Relaxed point defects in TiSn4O10 (P-1)

Each is one defect in a periodic cell, named by the atoms that it adds and removes. Nearby atoms may have rearranged, and its site needn't be the most stable one. Unless it was free, the lattice is the bulk crystal's, which may come from another functional.

One interstitial Ti atom (O80Sn32Ti9, charge +3, atomic moments summing to 0.9 μB), loosely relaxed in r2SCAN:
121
Lattice="9.4578 -5.6792 0.0118 9.4711 5.6783 -0.0092 0.011 2.6029 13.1172" pbc="T T T"
O 8.029 -4.499 0.821
O 3.31 1.137 0.782
O 8.07 1.155 0.821
O 12.728 1.173 0.836
O 3.826 -1.672 0.905
O 8.524 -1.633 0.857
O 8.499 3.996 0.869
O 13.103 -1.664 1.013
O 10.794 -3.099 1.735
O 6.163 -2.941 1.828
O 5.672 -0.165 1.849
O 15.119 -0.172 1.811
O 6.119 2.701 1.777
O 10.797 2.737 1.777
O 10.337 5.45 1.825
O 10.554 -0.317 1.905
Ti 9.174 -1.769 2.59
Ti 4.8 -1.733 2.607
Ti 11.839 -1.749 2.607
Ti 14.495 -1.724 2.641
Sn 2.363 0.899 2.56
Sn 7.101 1.093 2.622
Sn 16.566 1.092 2.624
Ti 9.403 3.914 2.606
Sn 11.837 1.283 2.682
O 3.651 2.499 3.335
O 8.541 -3.316 3.437
O 3.406 -0.567 3.446
O 8.087 -0.523 3.444
O 8.528 2.353 3.393
O 13.331 2.415 3.408
O 8.039 5.113 3.396
O 12.873 -0.407 3.501
O 10.57 -1.844 4.231
O 10.387 3.843 4.328
O 5.713 -1.825 4.364
O 1.477 0.998 4.404
O 6.137 1.018 4.42
O 15.632 0.988 4.43
O 5.688 3.808 4.374
O 10.895 1.034 4.457
Sn 4.683 2.208 5.249
Sn 11.836 5.012 5.236
Sn 9.529 -3.458 5.262
Sn 7.082 -0.614 5.284
Sn 9.45 2.243 5.263
Sn 14.251 2.251 5.263
Sn 7.135 5.064 5.263
Sn 11.832 -0.526 5.376
O 8.577 6.261 6.037
O 8.097 -2.236 6.061
O 12.747 -2.231 6.068
O 3.79 0.561 6.06
O 8.536 0.577 6.055
O 13.303 0.613 6.093
O 8.034 3.426 6.076
O 12.783 3.407 6.068
O 10.428 -3.624 7.084
O 6.154 -0.793 7.087
O 10.849 -0.798 7.106
O 10.42 2.047 7.069
O 5.652 2.066 7.065
O 15.178 2.063 7.075
O 6.162 4.906 7.059
O 10.882 4.88 7.052
Sn 7.119 -2.41 7.913
Sn 11.837 -2.41 7.933
Sn 4.736 0.416 7.913
Sn 9.452 0.438 7.92
Sn 14.226 0.438 7.93
Sn 7.077 3.279 7.905
Sn 11.835 3.279 7.907
Sn 9.477 6.091 7.899
O 3.291 1.608 8.691
O 7.997 1.612 8.675
O 12.75 1.609 8.681
O 17.488 1.604 8.69
O 8.535 -1.221 8.771
O 13.29 -1.232 8.765
O 8.542 4.441 8.762
O 13.274 4.455 8.771
O 10.824 -2.555 9.722
O 6.111 3.118 9.72
O 10.826 3.126 9.703
O 15.563 3.133 9.708
O 10.409 5.89 9.739
O 5.668 0.224 9.759
O 10.383 0.222 9.763
O 15.143 0.207 9.754
Ti 9.448 -1.365 10.48
Sn 2.368 1.491 10.506
Sn 7.127 1.489 10.51
Sn 11.826 1.505 10.492
Sn 16.541 1.503 10.511
Ti 4.771 4.3 10.472
Ti 9.477 4.329 10.478
Ti 14.214 4.346 10.489
O 8.107 -0.141 11.316
O 12.877 -0.107 11.277
O 3.8 2.786 11.271
O 8.559 2.766 11.278
O 13.246 2.775 11.271
O 17.972 2.767 11.267
O 8.12 5.567 11.285
O 12.859 5.57 11.315
O 10.356 -1.508 12.23
O 5.669 4.211 12.249
O 10.411 4.227 12.247
O 6.208 1.379 12.334
O 15.097 4.207 12.26
O 10.934 7.08 12.333
O 10.949 1.351 12.351
O 15.601 1.36 12.355
Sn 11.846 -0.401 12.964
Sn 7.087 -0.305 13.079
Sn 4.763 2.549 13.09
Sn 9.528 2.584 13.099
Sn 14.14 2.569 13.096
Sn 7.143 5.373 13.052
Sn 11.856 5.423 13.095
Sn 9.431 8.214 13.079

One interstitial Sn atom (O80Sn33Ti8, charge +4), loosely relaxed in r2SCAN:
121
Lattice="9.4578 -5.6792 0.0118 9.4711 5.6783 -0.0092 0.011 2.6029 13.1172" pbc="T T T"
O 8.028 -4.507 0.821
O 8.498 -1.638 0.843
O 3.304 1.112 0.777
O 8.07 1.136 0.82
O 12.7 1.133 0.848
O 3.839 -1.695 0.911
O 8.502 3.978 0.86
O 13.176 -1.704 1.021
O 10.77 -3.134 1.713
O 6.204 -2.915 1.845
O 15.127 -0.16 1.801
O 6.182 2.716 1.767
O 10.797 2.745 1.77
O 10.316 5.443 1.828
O 10.473 -0.318 1.939
O 5.66 -0.144 1.851
Sn 2.364 0.853 2.546
Ti 9.017 -1.763 2.586
Ti 4.81 -1.724 2.611
Sn 11.834 -1.746 2.608
Ti 14.651 -1.725 2.634
Sn 7.099 1.093 2.623
Sn 16.569 1.092 2.624
Ti 9.393 3.905 2.598
Sn 11.84 1.33 2.702
O 3.717 2.495 3.305
O 8.537 -3.326 3.446
O 8.537 2.333 3.39
O 13.355 2.422 3.41
O 7.997 5.084 3.38
O 3.406 -0.578 3.456
O 8.025 -0.537 3.454
O 12.897 -0.371 3.521
O 10.511 -1.804 4.23
O 10.375 3.862 4.324
O 5.712 -1.807 4.373
O 1.501 1.031 4.397
O 6.134 1.039 4.423
O 15.636 0.998 4.432
O 5.703 3.814 4.381
O 10.9 1.057 4.464
Sn 11.831 5.021 5.244
Sn 9.535 -3.443 5.275
Sn 7.052 -0.588 5.321
Sn 4.676 2.217 5.262
Sn 9.444 2.259 5.269
Sn 14.26 2.269 5.274
Sn 7.146 5.087 5.277
Sn 11.82 -0.482 5.41
O 12.719 -2.22 6.042
O 8.541 0.577 6.049
O 8.599 6.267 6.03
O 8.086 -2.227 6.058
O 3.792 0.565 6.062
O 13.315 0.626 6.098
O 8.024 3.432 6.073
O 12.778 3.411 6.065
O 10.432 -3.616 7.089
O 6.146 -0.787 7.113
O 10.847 -0.792 7.123
O 10.418 2.049 7.067
O 5.644 2.079 7.07
O 15.183 2.069 7.081
O 6.163 4.916 7.06
O 10.883 4.883 7.056
Sn 7.124 -2.41 7.918
Sn 11.84 -2.406 7.937
Sn 4.729 0.428 7.921
Sn 9.449 0.448 7.925
Sn 14.231 0.447 7.938
Sn 7.075 3.286 7.907
Sn 11.837 3.274 7.904
Sn 9.483 6.095 7.905
O 3.285 1.61 8.696
O 7.988 1.612 8.67
O 12.747 1.606 8.682
O 17.488 1.603 8.689
O 8.538 -1.218 8.768
O 13.301 -1.236 8.757
O 8.55 4.437 8.754
O 13.27 4.456 8.771
O 10.825 -2.554 9.723
O 6.117 3.117 9.726
O 10.828 3.122 9.7
O 15.563 3.134 9.711
O 10.417 5.886 9.739
O 5.662 0.224 9.766
O 10.374 0.228 9.774
O 15.147 0.203 9.757
Ti 9.445 -1.372 10.472
Sn 2.366 1.493 10.515
Sn 7.131 1.482 10.508
Sn 11.823 1.502 10.493
Sn 16.538 1.502 10.509
Ti 4.78 4.294 10.463
Ti 9.488 4.323 10.463
Ti 14.207 4.344 10.476
O 8.103 -0.153 11.314
O 12.886 -0.106 11.265
O 3.798 2.79 11.271
O 8.564 2.755 11.273
O 13.239 2.771 11.267
O 17.969 2.763 11.262
O 8.132 5.563 11.259
O 12.861 5.567 11.314
O 10.347 -1.523 12.226
O 10.41 4.219 12.246
O 6.213 1.368 12.334
O 5.667 4.206 12.258
O 15.075 4.195 12.268
O 10.94 7.073 12.342
O 10.978 1.342 12.384
O 15.611 1.349 12.359
Sn 11.858 -0.444 12.93
Sn 7.174 5.348 13.012
Sn 7.069 -0.334 13.059
Sn 4.764 2.531 13.08
Sn 9.531 2.575 13.084
Sn 14.133 2.553 13.081
Sn 11.861 5.408 13.088
Sn 9.425 8.198 13.07

One interstitial Sn atom (O80Sn33Ti8, charge +2), loosely relaxed in r2SCAN:
121
Lattice="9.4578 -5.6792 0.0118 9.4711 5.6783 -0.0092 0.011 2.6029 13.1172" pbc="T T T"
Sn 9.493 -5.654 0.016
Sn 7.201 -2.906 0.015
Sn 11.716 -2.75 0.021
Sn 9.43 -0.004 0.021
Sn 14.196 0.006 0.012
Sn 11.67 2.754 0.054
Sn 5.01 1.075 0.72
O 8.004 -4.557 0.823
O 12.642 1.087 0.776
O 3.039 1.248 0.836
O 7.943 1.164 0.779
O 8.585 -1.669 0.886
O 13.323 -1.712 0.859
O 8.648 4.036 0.885
O 3.741 -1.918 1.031
O 6.043 2.569 1.707
O 6.147 -2.932 1.819
O 10.812 -2.861 1.879
O 15.101 -0.174 1.884
O 0.891 -0.117 1.899
O 10.322 -0.111 1.899
O 10.788 2.724 1.876
O 5.732 -0.186 2.169
Ti 4.732 -1.749 2.668
Ti 9.466 -1.712 2.671
Ti 14.12 -1.634 2.682
Sn 7.275 1.103 2.733
Sn 11.815 1.131 2.655
Sn 16.556 1.13 2.652
Sn 2.269 1.169 2.713
Ti 9.522 4.035 2.699
O 3.858 2.341 3.33
O 8.558 -3.309 3.405
O 12.778 -0.552 3.411
O 3.316 -0.52 3.395
O 13.297 2.331 3.424
O 8.576 2.435 3.426
O 8.089 5.15 3.402
O 8.132 -0.55 3.504
O 5.664 3.846 4.313
O 5.633 -1.836 4.433
O 10.399 -1.835 4.394
O 10.4 3.868 4.402
O 1.457 1.019 4.531
O 10.926 1.023 4.479
O 15.659 1.003 4.468
O 6.285 1.08 4.523
Sn 4.748 2.199 5.223
Sn 7.115 5.018 5.221
Sn 11.894 5.018 5.236
Sn 9.446 -3.457 5.27
Sn 7.077 -0.649 5.282
Sn 11.818 -0.644 5.263
Sn 9.476 2.217 5.285
Sn 14.205 2.199 5.266
O 12.759 -2.294 6.028
O 3.868 0.528 6.037
O 13.285 0.537 6.044
O 8.546 6.226 6.034
O 8.012 -2.278 6.076
O 8.573 0.532 6.059
O 8.017 3.391 6.07
O 12.775 3.392 6.094
O 6.172 4.914 7.044
O 10.361 -3.583 7.102
O 6.173 -0.76 7.131
O 10.921 -0.773 7.088
O 5.609 2.099 7.108
O 10.401 2.08 7.105
O 15.121 2.087 7.106
O 10.929 4.914 7.068
Sn 7.113 -2.409 7.902
Sn 11.857 -2.401 7.88
Sn 4.726 0.426 7.921
Sn 9.487 0.408 7.893
Sn 14.199 0.427 7.887
Sn 7.051 3.289 7.905
Sn 11.833 3.29 7.919
Sn 9.473 6.09 7.853
O 3.194 1.549 8.623
O 8.018 1.611 8.621
O 13.301 -1.216 8.727
O 12.746 1.623 8.679
O 17.48 1.603 8.671
O 8.547 4.438 8.736
O 8.533 -1.216 8.765
O 13.279 4.462 8.827
O 10.801 -2.507 9.656
O 15.108 0.293 9.727
O 10.854 3.151 9.734
O 15.624 3.176 9.739
O 10.375 5.868 9.712
O 5.625 0.28 9.806
O 10.377 0.254 9.756
O 6.159 3.147 9.754
Sn 2.208 1.519 10.413
Sn 7.201 1.459 10.438
Ti 9.426 4.27 10.438
Ti 9.466 -1.343 10.486
Sn 11.85 1.494 10.493
Sn 16.589 1.494 10.492
Ti 14.289 4.267 10.471
Ti 4.746 4.374 10.481
O 3.742 2.816 10.978
O 8.581 2.746 11.249
O 18.081 2.736 11.249
O 8.122 -0.189 11.279
O 12.788 -0.12 11.339
O 13.299 2.801 11.262
O 8.159 5.581 11.257
O 12.915 5.744 11.437
O 5.734 4.542 12.122
O 10.345 -1.384 12.27
O 6.42 1.371 12.307
O 10.931 1.506 12.332
O 10.301 4.267 12.251
O 15.086 4.323 12.286
O 15.766 1.533 12.372
Sn 4.455 1.578 12.445
O 11.008 7.142 12.359
Sn 7.283 5.546 13.079

One interstitial Sn atom (O80Sn33Ti8, charge +3, atomic moments summing to 0.9 μB), loosely relaxed in r2SCAN:
121
Lattice="9.4578 -5.6792 0.0118 9.4711 5.6783 -0.0092 0.011 2.6029 13.1172" pbc="T T T"
O 8.027 -4.505 0.817
O 8.493 -1.641 0.835
O 3.303 1.112 0.773
O 8.065 1.141 0.817
O 12.701 1.148 0.842
O 3.835 -1.688 0.907
O 8.502 3.983 0.856
O 13.163 -1.695 0.999
O 10.771 -3.136 1.709
O 6.188 -2.924 1.839
O 15.133 -0.15 1.802
O 6.172 2.704 1.765
O 10.797 2.757 1.77
O 10.319 5.448 1.826
O 10.487 -0.298 1.922
O 5.662 -0.147 1.851
Sn 2.366 0.859 2.549
Ti 9.035 -1.769 2.59
Ti 4.807 -1.731 2.606
Sn 11.832 -1.743 2.603
Ti 14.633 -1.727 2.637
Sn 7.1 1.093 2.621
Sn 16.565 1.09 2.622
Ti 9.395 3.911 2.604
Sn 11.835 1.329 2.695
O 3.707 2.486 3.318
O 8.526 -3.34 3.445
O 8.535 2.335 3.392
O 13.35 2.42 3.412
O 8.012 5.094 3.386
O 3.406 -0.584 3.454
O 8.033 -0.527 3.456
O 12.896 -0.367 3.522
O 10.518 -1.814 4.246
O 10.378 3.858 4.328
O 5.709 -1.812 4.377
O 1.502 1.02 4.404
O 6.14 1.033 4.427
O 15.636 0.995 4.437
O 5.712 3.815 4.395
O 10.902 1.059 4.469
Sn 11.835 5.016 5.243
Sn 9.528 -3.451 5.268
Sn 7.06 -0.595 5.308
Sn 4.681 2.219 5.256
Sn 9.442 2.256 5.266
Sn 14.262 2.262 5.269
Sn 7.141 5.075 5.269
Sn 11.821 -0.492 5.406
O 8.591 6.258 6.034
O 8.084 -2.23 6.064
O 12.721 -2.224 6.055
O 3.795 0.562 6.065
O 8.542 0.576 6.054
O 13.311 0.623 6.101
O 8.03 3.43 6.08
O 12.781 3.404 6.066
O 10.426 -3.62 7.091
O 6.15 -0.785 7.108
O 10.848 -0.788 7.129
O 5.644 2.078 7.074
O 10.418 2.05 7.069
O 15.179 2.069 7.082
O 6.167 4.918 7.063
O 10.884 4.882 7.056
Sn 7.122 -2.408 7.918
Sn 11.837 -2.409 7.938
Sn 4.73 0.424 7.921
Sn 9.449 0.448 7.927
Sn 14.232 0.444 7.936
Sn 7.075 3.287 7.907
Sn 11.838 3.278 7.905
Sn 9.481 6.092 7.904
O 3.285 1.61 8.697
O 7.988 1.612 8.671
O 12.747 1.604 8.679
O 17.486 1.603 8.689
O 8.538 -1.218 8.769
O 13.302 -1.238 8.756
O 8.547 4.438 8.754
O 13.271 4.454 8.771
O 10.825 -2.553 9.726
O 6.117 3.115 9.724
O 10.826 3.12 9.697
O 15.565 3.133 9.709
O 10.415 5.887 9.738
O 5.665 0.226 9.762
O 10.376 0.229 9.773
O 15.147 0.204 9.753
Ti 9.447 -1.368 10.476
Sn 2.365 1.491 10.513
Sn 7.129 1.481 10.51
Sn 11.826 1.506 10.494
Sn 16.539 1.502 10.51
Ti 4.777 4.292 10.465
Ti 9.485 4.32 10.47
Ti 14.211 4.345 10.484
O 8.102 -0.152 11.311
O 12.883 -0.112 11.254
O 3.799 2.788 11.271
O 8.562 2.755 11.271
O 13.244 2.773 11.263
O 17.972 2.763 11.261
O 8.129 5.562 11.264
O 12.862 5.572 11.315
O 10.351 -1.521 12.224
O 10.409 4.223 12.242
O 6.207 1.37 12.329
O 5.668 4.207 12.253
O 15.085 4.202 12.267
O 10.937 7.079 12.339
O 10.977 1.343 12.37
O 15.616 1.349 12.352
Sn 11.861 -0.436 12.931
Sn 7.167 5.352 13.026
Sn 7.077 -0.322 13.068
Sn 4.768 2.536 13.085
Sn 9.527 2.572 13.091
Sn 14.14 2.558 13.088
Sn 11.858 5.414 13.089
Sn 9.422 8.204 13.075

O in place of one Ti atom (O81Sn32Ti7, charge -2), loosely relaxed in r2SCAN:
120
Lattice="9.4578 -5.6792 0.0118 9.4711 5.6783 -0.0092 0.011 2.6029 13.1172" pbc="T T T"
Sn 11.818 -2.848 0.038
Sn 4.705 0 0.009
Sn 14.208 0.004 0.014
Sn 7.098 2.833 -0.002
O 7.903 -4.553 0.801
O 7.991 1.154 0.771
O 12.735 1.175 0.778
O 3.795 -1.657 0.889
O 8.57 -1.658 0.909
O 13.278 -1.649 0.883
O 3.345 1.21 0.851
O 8.559 3.992 0.868
O 6.105 -2.931 1.803
O 6.111 2.718 1.813
O 10.85 2.732 1.811
O 5.634 -0.169 1.885
O 15.082 -0.168 1.888
O 10.372 -0.144 1.854
O 10.363 5.502 1.881
O 10.927 -2.87 1.951
Ti 9.484 -1.755 2.612
Ti 14.177 -1.767 2.605
Ti 4.742 -1.748 2.587
Sn 2.358 1.082 2.628
Sn 7.11 1.088 2.615
Sn 11.828 1.105 2.608
Sn 16.544 1.106 2.62
Ti 9.465 3.961 2.572
O 8.558 -3.326 3.357
O 3.336 -0.555 3.418
O 8.071 -0.554 3.4
O 12.802 -0.552 3.392
O 13.289 2.345 3.367
O 3.832 2.353 3.385
O 8.547 2.357 3.37
O 8.074 5.133 3.393
O 5.617 -1.841 4.35
O 10.347 -1.814 4.406
O 6.192 1 4.443
O 10.941 1.025 4.442
O 5.655 3.846 4.358
O 10.362 3.843 4.368
O 1.461 1.013 4.462
O 15.669 1.015 4.461
Sn 9.446 -3.482 5.234
Sn 7.086 -0.692 5.201
Sn 11.842 -0.655 5.196
Sn 4.754 2.187 5.222
Sn 9.459 2.192 5.221
Sn 14.19 2.2 5.228
Sn 7.119 5.006 5.21
Sn 11.824 5.001 5.214
O 7.94 -2.361 5.987
O 12.78 -2.288 6.02
O 8.522 0.531 5.989
O 13.297 0.526 6.036
O 3.773 0.559 6.045
O 8.577 6.194 6.026
O 8.01 3.363 6.055
O 12.729 3.367 6.057
O 6.078 -0.8 7.001
O 10.926 -0.769 7.011
O 10.378 -3.593 7.085
O 10.357 2.023 7.083
O 5.626 2.068 7.096
O 15.096 2.075 7.072
O 6.19 4.897 7.062
O 10.893 4.899 7.068
Sn 11.863 -2.376 7.836
Sn 7.068 -2.395 7.9
Sn 9.386 0.324 7.851
Sn 4.684 0.391 7.882
Sn 14.217 0.417 7.897
Sn 7.097 3.263 7.914
Sn 11.783 3.252 7.909
Sn 9.466 6.114 7.899
O 8.47 -1.228 8.567
O 17.397 1.552 8.63
O 3.216 1.619 8.674
O 8.029 1.618 8.684
O 12.766 1.615 8.676
O 8.578 4.434 8.749
O 13.308 -1.238 8.75
O 13.235 4.442 8.759
O 10.835 -2.423 9.634
O 10.673 0.065 9.554
O 5.605 0.256 9.721
O 6.126 3.145 9.733
O 10.825 3.077 9.725
O 15.535 3.144 9.707
O 15.119 0.25 9.759
O 10.382 5.957 9.753
O 10.454 -1.141 10.369
Sn 2.362 1.524 10.533
Sn 7.103 1.48 10.518
Sn 11.912 1.52 10.532
Sn 16.592 1.535 10.519
Ti 9.422 4.341 10.526
Ti 4.771 4.373 10.528
Ti 14.241 4.36 10.508
O 12.873 -0.101 11.349
O 18.023 2.578 11.311
O 3.788 2.811 11.258
O 8.553 2.798 11.269
O 13.296 2.793 11.283
O 8.044 5.466 11.281
O 12.832 5.569 11.3
O 8.071 -0.012 11.351
O 10.946 1.427 12.321
O 15.608 1.375 12.342
O 5.647 4.253 12.253
O 10.384 4.258 12.253
O 15.094 4.265 12.252
O 6.14 1.444 12.363
O 10.976 7.118 12.358
O 10.36 -1.395 12.645
Sn 9.425 -3.048 13.068
Sn 7.156 -0.246 13.08
Sn 9.472 2.578 13.108
Sn 11.839 5.438 13.106

O in place of one Ti atom (O81Sn32Ti7, charge -4), loosely relaxed in r2SCAN:
120
Lattice="9.4578 -5.6792 0.0118 9.4711 5.6783 -0.0092 0.011 2.6029 13.1172" pbc="T T T"
Sn 11.835 -2.832 0.009
Sn 4.731 0.005 0.005
Sn 0.142 0.084 0.05
O 7.97 -4.571 0.773
O 3.341 1.198 0.841
O 8.008 1.153 0.781
O 12.752 1.158 0.791
O 3.863 -1.687 0.892
O 8.575 -1.667 0.918
O 13.306 -1.663 0.883
O 8.604 3.979 0.896
O 6.147 -2.948 1.782
O 6.15 2.741 1.819
O 10.89 2.736 1.821
O 10.926 -2.886 1.919
O 0.935 -0.158 1.944
O 5.655 -0.156 1.887
O 15.099 -0.16 1.861
O 10.375 -0.136 1.865
Ti 4.777 -1.75 2.581
Ti 9.495 -1.742 2.599
Ti 14.215 -1.735 2.599
Sn 2.408 1.109 2.641
Sn 7.12 1.097 2.62
Sn 11.842 1.1 2.624
Sn 16.579 1.098 2.593
Ti 9.478 3.914 2.575
O 8.58 -3.332 3.344
O 3.366 -0.553 3.407
O 12.817 -0.554 3.403
O 8.095 -0.536 3.409
O 8.578 2.35 3.377
O 13.316 2.35 3.36
O 3.858 2.37 3.385
O 8.085 5.124 3.382
O 5.665 -1.825 4.333
O 10.372 -1.814 4.392
O 6.213 1.032 4.447
O 15.68 1.015 4.423
O 10.385 3.838 4.375
O 5.661 3.864 4.355
O 1.486 1.026 4.454
O 10.955 1.019 4.454
Sn 9.458 -3.471 5.225
Sn 11.852 -0.667 5.236
Sn 7.126 -0.649 5.226
Sn 4.748 2.217 5.242
Sn 14.225 2.222 5.217
Sn 7.13 5.024 5.206
Sn 11.847 5.013 5.207
Sn 9.474 2.191 5.255
O 7.946 -2.355 5.965
O 8.564 0.544 6.04
O 13.314 0.544 6.015
O 3.815 0.553 6.011
O 8.015 3.384 6.04
O 12.76 3.385 6.04
O 8.58 6.205 6.013
O 12.769 -2.292 6.079
O 10.377 -3.599 7.049
O 6.069 -0.806 6.978
O 10.943 -0.745 7.041
O 15.15 2.057 7.025
O 6.18 4.913 7.042
O 10.905 4.93 7.045
O 5.678 2.078 7.061
O 10.38 2.091 7.078
Sn 7.083 -2.376 7.901
Sn 4.731 0.422 7.877
Sn 14.21 0.443 7.89
Sn 7.095 3.297 7.912
Sn 11.802 3.291 7.899
Sn 9.48 6.138 7.901
Sn 11.788 -2.366 7.958
Sn 9.473 0.378 7.986
O 8.468 -1.196 8.529
O 17.399 1.561 8.629
O 3.317 1.603 8.652
O 7.987 1.646 8.659
O 12.81 1.683 8.656
O 8.576 4.455 8.72
O 13.229 4.493 8.723
O 13.323 -1.21 8.753
O 15.373 3.096 9.581
O 10.89 -2.578 9.685
O 5.656 0.218 9.727
O 15.108 0.243 9.735
O 10.492 0.38 9.651
O 6.121 3.157 9.729
O 10.88 3.225 9.734
O 10.384 5.911 9.744
Ti 14.193 4.336 10.444
Sn 7.116 1.501 10.505
Sn 11.828 1.501 10.482
Sn 16.519 1.508 10.478
Sn 2.324 1.564 10.508
Ti 4.712 4.347 10.518
Ti 9.467 4.356 10.5
O 7.974 -2.485 11.043
O 7.987 5.449 11.232
O 12.876 -0.096 11.333
O 3.85 2.795 11.263
O 8.573 2.813 11.261
O 13.269 2.767 11.266
O 12.813 5.563 11.256
O 8.134 0.079 11.381
O 18.471 2.132 11.374
O 15.069 4.264 12.232
O 5.651 4.273 12.278
O 10.36 4.298 12.28
O 6.158 1.444 12.365
O 15.65 1.389 12.355
O 11.019 1.5 12.386
O 10.412 -1.363 12.487
O 11.131 7.145 12.452
Sn 7.157 -0.284 13.034
Sn 9.474 2.571 13.092
Sn 14.208 2.592 13.088
Sn 7.146 5.433 13.095
Sn 11.891 5.414 13.089

O in place of one Ti atom (O81Sn32Ti7, charge -1, atomic moments summing to 0.9 μB), loosely relaxed in r2SCAN:
120
Lattice="9.4578 -5.6792 0.0118 9.4711 5.6783 -0.0092 0.011 2.6029 13.1172" pbc="T T T"
Sn 11.859 -2.82 0.043
Sn 4.71 -0.002 0.009
Sn 14.224 0.012 0.022
Sn 7.091 2.832 0.001
Sn 11.829 2.823 0.006
O 7.959 -4.52 0.802
O 3.33 1.206 0.837
O 7.987 1.158 0.772
O 12.741 1.169 0.783
O 3.798 -1.659 0.89
O 8.568 -1.649 0.906
O 13.297 -1.639 0.884
O 8.555 3.995 0.867
O 6.109 -2.936 1.802
O 6.107 2.72 1.814
O 10.846 2.73 1.816
O 10.888 -2.913 1.886
O 0.894 -0.166 1.855
O 5.635 -0.17 1.882
O 10.38 -0.153 1.858
O 15.107 -0.166 1.886
Ti 4.74 -1.751 2.588
Ti 14.194 -1.756 2.623
Ti 9.467 -1.745 2.613
Sn 2.361 1.082 2.628
Sn 7.105 1.092 2.614
Sn 11.831 1.105 2.61
Sn 16.559 1.113 2.62
Ti 9.463 3.964 2.57
O 8.558 -3.315 3.368
O 3.339 -0.551 3.42
O 8.072 -0.553 3.398
O 12.814 -0.543 3.395
O 13.288 2.35 3.368
O 3.825 2.364 3.38
O 8.542 2.365 3.362
O 8.087 5.143 3.395
O 5.621 -1.847 4.352
O 10.366 -1.822 4.389
O 6.186 0.996 4.441
O 10.938 1.023 4.442
O 5.663 3.844 4.36
O 10.367 3.848 4.361
O 1.459 1.012 4.459
O 15.672 1.016 4.46
Sn 9.454 -3.478 5.239
Sn 7.079 -0.693 5.201
Sn 11.843 -0.652 5.197
Sn 4.751 2.186 5.221
Sn 9.458 2.201 5.208
Sn 14.188 2.196 5.228
Sn 7.125 5.016 5.213
Sn 11.826 5 5.217
O 7.959 -2.344 6.001
O 12.779 -2.285 6.017
O 8.517 0.538 5.975
O 13.293 0.527 6.041
O 8.58 6.205 6.033
O 3.765 0.565 6.057
O 8.014 3.37 6.055
O 12.731 3.366 6.062
O 6.085 -0.798 7.009
O 10.924 -0.762 7.027
O 10.376 -3.577 7.106
O 10.356 2.025 7.076
O 5.619 2.07 7.101
O 15.085 2.076 7.082
O 6.194 4.903 7.064
O 10.894 4.896 7.071
Sn 11.872 -2.374 7.829
Sn 9.38 0.344 7.819
Sn 7.066 -2.402 7.894
Sn 4.681 0.391 7.887
Sn 14.212 0.412 7.899
Sn 11.785 3.249 7.912
Sn 7.096 3.266 7.91
Sn 9.471 6.109 7.901
O 8.459 -1.202 8.568
O 17.415 1.567 8.639
O 13.313 -1.249 8.743
O 3.197 1.632 8.692
O 8.038 1.623 8.683
O 12.714 1.569 8.68
O 8.577 4.438 8.755
O 13.237 4.438 8.766
O 10.595 -0.005 9.638
O 10.902 -2.356 9.713
O 5.602 0.261 9.724
O 6.131 3.145 9.733
O 10.819 3.06 9.727
O 15.55 3.146 9.708
O 15.113 0.25 9.764
O 10.387 5.955 9.759
O 10.154 -1.216 10.266
Sn 7.109 1.477 10.513
Sn 16.597 1.533 10.52
Ti 9.411 4.337 10.53
Ti 4.78 4.358 10.519
Ti 14.259 4.355 10.514
Sn 2.387 1.476 10.551
Sn 11.918 1.536 10.556
O 12.839 -0.122 11.327
O 18.044 2.59 11.294
O 3.796 2.789 11.256
O 8.552 2.797 11.273
O 13.316 2.788 11.286
O 8.045 5.473 11.286
O 12.844 5.543 11.321
O 8.076 -0.02 11.353
O 10.943 1.427 12.332
O 15.625 1.387 12.343
O 5.634 4.261 12.251
O 10.386 4.258 12.252
O 15.114 4.262 12.252
O 6.146 1.447 12.356
O 10.98 7.109 12.363
O 10.427 -1.413 12.515
Sn 7.15 -0.233 13.087
Sn 9.473 2.591 13.116
Sn 18.895 2.613 13.052
